Relaxed point defects in Ca4Nb2O9 (P21/c)

Each is one defect in a periodic cell, named by the atoms that it adds and removes. Nearby atoms may have rearranged, and its site needn't be the most stable one. Unless it was free, the lattice is the bulk crystal's, which may come from another functional.

One interstitial H atom (Ca32HNb16O72, charge +1), loosely relaxed in r2SCAN:
121
Lattice="0 -11.0444 0 9.8197 -5.5222 0.0169 -0.3157 0 14.1371" pbc="T T T"
Ca 9.789 -11.042 0.032
Ca 4.92 -8.288 0.009
Ca 9.781 -5.505 0.026
O 8.6 -12.866 0.719
O 8.614 -7.347 0.712
Ca 6.784 -11.151 1.043
O 1.897 -11.701 1.054
O 1.86 -6.204 1.131
Ca 6.796 -5.635 1.051
O 3.497 -9.457 1.331
O 3.465 -3.967 1.287
O 4.676 -12.062 1.403
O 4.658 -6.501 1.391
O 6.449 -14.481 1.51
O 6.46 -8.954 1.515
Ca 1.442 -8.431 1.531
Ca 1.449 -2.879 1.525
O 9.094 -15.469 1.849
O 9.105 -9.942 1.855
Nb 8.108 -13.859 2.306
Nb 3.265 -11.116 2.303
Nb 8.118 -8.336 2.308
Nb 3.261 -5.583 2.352
O 7.169 -12.208 3.082
O 7.172 -6.683 3.078
Ca 4.997 -13.783 3.239
Ca 4.99 -8.287 3.242
O 0.032 -7.772 3.312
O 0.038 -2.238 3.31
O 1.904 -9.967 3.528
O 1.913 -4.44 3.543
O 2.845 -1.692 3.533
O 2.858 -7.211 3.555
O 4.712 -10.539 3.749
O 4.708 -4.997 3.747
Ca 9.583 -11.042 3.847
Ca 9.58 -5.511 3.844
O 7.386 -14.964 4.011
O 7.385 -9.443 4.007
Nb 6.457 -11.101 4.778
Nb 1.473 -8.351 4.765
Nb 6.459 -5.577 4.778
Nb 1.47 -2.812 4.772
O 5.467 -12.708 5.247
O 5.464 -7.182 5.236
Ca 3.293 -5.642 5.525
O 8.111 -11.703 5.591
Ca 3.31 -11.17 5.55
O 0.047 -9.277 5.648
O 8.105 -6.196 5.577
O 0.041 -3.749 5.638
O 1.252 -6.682 5.72
O 1.259 -1.146 5.713
O 2.823 -8.962 6.017
Ca 7.753 -8.39 6.043
O 2.807 -3.435 6.035
Ca 7.757 -13.901 6.055
O 5.942 -10.108 6.364
O 5.943 -4.585 6.361
Ca 4.757 -8.296 7.054
Ca -0.128 -5.505 7.073
Ca 4.743 -2.772 7.062
Ca -0.155 -0.009 7.056
O 3.547 -6.479 7.712
O 3.567 -11.987 7.799
O 6.661 -13.159 8.14
Ca 1.728 -8.2 8.053
O 6.698 -7.631 8.128
Ca 1.758 -2.653 8.1
O 8.283 -15.415 8.441
O 9.454 -12.8 8.502
O 8.277 -9.895 8.456
O 9.469 -7.281 8.531
Ca 6.224 -10.928 8.575
O 1.391 -10.377 8.571
Ca 6.241 -5.392 8.566
O 1.405 -4.831 8.666
O 4.01 -9.356 8.89
O 4.045 -3.883 8.902
Nb 3.091 -5.534 9.294
Nb 8.036 -13.743 9.376
Nb 3.05 -10.968 9.363
Nb 8.039 -8.225 9.378
O 2.125 -7.138 10.117
O 2.127 -1.62 10.143
Ca -0.08 -11.022 10.283
O 4.821 -6.088 10.317
Ca -0.1 -5.563 10.312
O 4.814 -11.49 10.363
O 6.666 -14.897 10.59
O 7.592 -12.122 10.608
O 6.696 -9.338 10.636
O 7.618 -6.591 10.637
O 9.459 -14.306 10.845
Ca 4.613 -13.69 10.825
O 9.537 -8.817 10.849
Ca 4.501 -8.307 10.911
O 2.32 -9.892 11.082
O 2.53 -4.43 11.178
H 3.444 -4.475 11.64
Nb 6.238 -10.966 11.847
Nb 1.386 -8.227 11.845
Nb 6.225 -5.478 11.803
Nb 1.369 -2.621 11.872
O 0.421 -6.604 12.325
O 0.4 -1.061 12.322
Ca 8.047 -13.679 12.63
Ca 8.033 -8.178 12.625
O 3.035 -7.619 12.65
O 4.673 -4.527 12.554
O 3.056 -2.063 12.611
O 5.985 -12.664 12.738
O 4.805 -10.051 12.721
O 5.982 -7.122 12.772
O 7.569 -10.382 13.119
O 7.488 -4.833 13.12
Ca 2.701 -10.907 13.168
Ca 2.621 -5.499 13.35
O 0.849 -9.219 13.42
O 0.876 -3.69 13.415
Ca 4.595 -2.796 14.105

One interstitial H atom (Ca32HNb16O72, charge -1), loosely relaxed in r2SCAN:
121
Lattice="0 -11.0444 0 9.8197 -5.5222 0.0169 -0.3157 0 14.1371" pbc="T T T"
Ca 9.801 -11.058 0.02
Ca 0.004 -11.04 0.002
Ca 4.812 -8.399 0.032
Ca 4.903 -13.787 0.068
H 4.143 -10.755 0.455
O 8.603 -12.884 0.725
O 8.637 -7.343 0.721
O 1.965 -11.648 1.032
Ca 6.775 -5.68 0.995
Ca 6.828 -11.174 1.062
O 1.892 -6.23 1.059
O 3.458 -3.961 1.312
O 4.669 -6.514 1.388
O 6.474 -14.541 1.541
O 6.463 -8.961 1.498
Ca 1.386 -8.436 1.548
Ca 1.479 -2.829 1.532
O 4.887 -12.271 1.747
O 3.509 -9.124 1.739
O 9.089 -9.958 1.842
O 9.158 -15.449 1.854
Nb 3.455 -11.027 2.097
Nb 8.097 -13.876 2.333
Nb 8.118 -8.344 2.311
Nb 3.243 -5.619 2.307
O 7.279 -12.191 3.114
O 7.157 -6.686 3.066
Ca 4.947 -13.858 3.338
Ca 5.005 -8.233 3.27
O 0.046 -7.767 3.336
O 0.03 -2.241 3.296
O 1.9 -4.453 3.515
O 2.812 -1.705 3.523
O 1.884 -9.982 3.599
O 2.828 -7.149 3.614
O 4.761 -10.503 3.767
Ca 9.6 -5.517 3.844
O 4.716 -5.061 3.761
Ca 9.575 -11.039 3.858
O 7.405 -14.97 4.029
O 7.414 -9.427 4.018
Nb 1.523 -2.804 4.725
Nb 6.45 -11.082 4.781
Nb 1.477 -8.378 4.762
Nb 6.455 -5.589 4.788
O 5.501 -12.708 5.26
O 5.481 -7.186 5.285
Ca 3.243 -11.149 5.428
O 8.113 -11.695 5.604
O 8.116 -6.213 5.563
Ca 3.275 -5.67 5.552
O 0.078 -3.758 5.627
O 0.036 -9.27 5.681
O 1.258 -6.716 5.795
O 1.242 -1.185 5.758
O 2.837 -8.958 6.038
O 2.853 -3.438 5.997
Ca 7.756 -13.882 6.057
Ca 7.795 -8.403 6.069
O 5.982 -10.094 6.379
O 5.953 -4.577 6.367
Ca 4.748 -13.798 7.073
Ca 4.756 -8.303 7.078
Ca -0.145 -5.512 7.06
Ca 9.642 -5.525 7.081
O 3.541 -11.974 7.726
O 3.579 -6.462 7.798
Ca 1.725 -8.168 8.04
Ca 1.731 -2.635 8.023
O 6.675 -13.162 8.131
O 6.68 -7.599 8.133
O 8.262 -9.879 8.431
O 8.251 -15.435 8.47
O 9.439 -12.807 8.526
O 1.391 -10.372 8.541
O 9.456 -7.286 8.531
Ca 6.225 -10.939 8.589
Ca 6.185 -5.385 8.602
O 1.399 -4.822 8.573
O 4.061 -9.4 8.904
O 4.037 -3.855 8.908
Nb 3.05 -11.007 9.315
Nb 8.022 -13.758 9.399
Nb 8.011 -8.217 9.388
Nb 3.041 -5.464 9.364
O 2.079 -7.106 10.115
O 2.113 -1.597 10.13
O 4.784 -11.606 10.342
Ca -0.07 -11.046 10.293
Ca -0.084 -5.542 10.289
O 4.789 -6.028 10.397
O 6.638 -14.884 10.629
O 7.576 -12.117 10.612
O 6.66 -9.358 10.583
O 7.597 -6.611 10.644
O 9.423 -14.327 10.862
O 9.445 -8.822 10.861
Ca 4.498 -8.279 10.888
Ca 4.499 -2.785 10.924
O 2.274 -9.833 10.992
O 2.312 -4.392 11.09
Nb 6.203 -10.975 11.822
Nb 1.377 -8.21 11.838
Nb 1.356 -2.759 11.837
Nb 6.216 -5.476 11.863
O 0.349 -6.623 12.295
O 0.426 -1.095 12.297
O 4.747 -9.988 12.529
Ca 8.007 -13.68 12.633
Ca 8.019 -8.168 12.65
O 3.025 -7.577 12.621
O 3.024 -2.171 12.646
O 5.951 -12.62 12.815
O 5.965 -7.133 12.834
O 4.815 -4.521 12.755
Ca 2.592 -11.027 12.903
O 7.531 -10.378 13.108
O 7.584 -4.87 13.1
Ca 2.718 -5.396 13.194
O 0.907 -9.228 13.418
O 0.833 -3.699 13.438

One interstitial H atom (Ca32HNb16O72, atomic moments summing to 0.9 μB), loosely relaxed in r2SCAN:
121
Lattice="0 -11.0444 0 9.8197 -5.5222 0.0169 -0.3157 0 14.1371" pbc="T T T"
Ca 9.792 -11.04 0.026
O 8.604 -12.868 0.723
O 8.619 -7.352 0.716
Ca 6.782 -11.158 1.027
Ca 6.787 -5.644 1.012
O 1.893 -11.701 1.059
O 1.849 -6.209 1.142
O 3.493 -9.46 1.327
O 3.471 -3.963 1.295
O 4.676 -12.066 1.412
O 4.657 -6.512 1.397
O 6.45 -14.489 1.514
O 6.461 -8.959 1.519
Ca 1.441 -8.432 1.525
Ca 1.453 -2.879 1.515
O 9.104 -15.465 1.851
O 9.108 -9.939 1.86
Nb 8.106 -13.866 2.307
Nb 3.264 -11.116 2.301
Nb 8.117 -8.337 2.309
Nb 3.257 -5.582 2.346
O 7.168 -12.203 3.076
O 7.168 -6.673 3.068
Ca 4.999 -13.783 3.235
Ca 4.992 -8.285 3.239
O 0.034 -7.773 3.312
O 0.04 -2.237 3.308
O 1.904 -9.973 3.528
O 1.914 -4.447 3.547
O 2.843 -1.698 3.531
O 2.856 -7.218 3.559
O 4.707 -10.537 3.747
O 4.704 -4.997 3.749
Ca 9.581 -11.044 3.848
Ca 9.58 -5.509 3.845
O 7.39 -14.96 4.017
O 7.385 -9.435 4.017
Nb 6.458 -11.101 4.775
Nb 1.478 -8.35 4.765
Nb 6.46 -5.583 4.775
Nb 1.47 -2.812 4.771
O 5.461 -12.708 5.242
O 5.454 -7.179 5.23
Ca 3.292 -5.64 5.531
O 8.108 -11.704 5.588
Ca 3.314 -11.169 5.555
O 0.047 -9.281 5.645
O 8.106 -6.206 5.57
O 0.043 -3.753 5.633
O 1.249 -6.681 5.719
O 1.262 -1.147 5.715
O 2.822 -8.964 6.017
O 2.81 -3.433 6.034
Ca 7.763 -13.905 6.07
Ca 7.753 -8.401 6.088
O 5.918 -10.118 6.353
O 5.941 -4.591 6.358
Ca 4.76 -8.29 7.064
Ca -0.131 -5.505 7.084
Ca 4.747 -2.772 7.068
Ca -0.158 -0.011 7.062
O 3.534 -6.482 7.709
O 3.57 -11.983 7.792
O 6.661 -13.144 8.13
Ca 1.72 -8.2 8.06
O 6.677 -7.634 8.115
Ca 1.755 -2.652 8.108
O 8.276 -15.404 8.422
O 8.265 -9.912 8.432
O 9.453 -12.805 8.501
O 9.485 -7.266 8.531
Ca 6.225 -10.915 8.579
O 1.395 -10.378 8.568
Ca 6.253 -5.417 8.584
O 1.407 -4.823 8.665
O 4.008 -9.356 8.892
O 4.052 -3.88 8.901
Nb 3.099 -5.531 9.301
Nb 8.016 -13.742 9.384
Nb 3.051 -10.974 9.368
Nb 8.057 -8.225 9.397
O 2.12 -7.142 10.115
O 2.142 -1.622 10.142
Ca -0.08 -11.03 10.287
O 4.805 -6.091 10.316
Ca -0.102 -5.551 10.298
O 4.811 -11.493 10.361
O 6.671 -14.852 10.591
O 7.594 -12.105 10.608
O 6.685 -9.339 10.642
O 7.611 -6.567 10.631
O 9.462 -14.304 10.839
Ca 4.596 -13.699 10.842
O 9.532 -8.82 10.859
Ca 4.508 -8.307 10.915
O 2.318 -9.893 11.078
O 2.548 -4.429 11.183
H 3.454 -4.485 11.649
Nb 6.242 -10.962 11.842
Nb 1.384 -8.222 11.835
Nb 6.241 -5.483 11.787
Nb 1.374 -2.643 11.868
O 0.42 -6.601 12.317
O 0.403 -1.054 12.315
Ca 8.043 -13.684 12.626
Ca 8.031 -8.167 12.602
O 3.031 -7.622 12.65
O 4.661 -4.525 12.57
O 3.066 -2.048 12.622
O 4.799 -10.056 12.721
O 5.996 -12.657 12.756
O 5.972 -7.131 12.785
O 7.571 -10.373 13.125
O 7.511 -4.818 13.124
Ca 2.694 -10.916 13.157
Ca 2.64 -5.497 13.347
O 0.846 -9.208 13.418
O 0.888 -3.706 13.425
Ca 4.605 -8.295 14.141
Ca 9.464 -5.503 14.146
Ca 4.597 -2.796 14.097
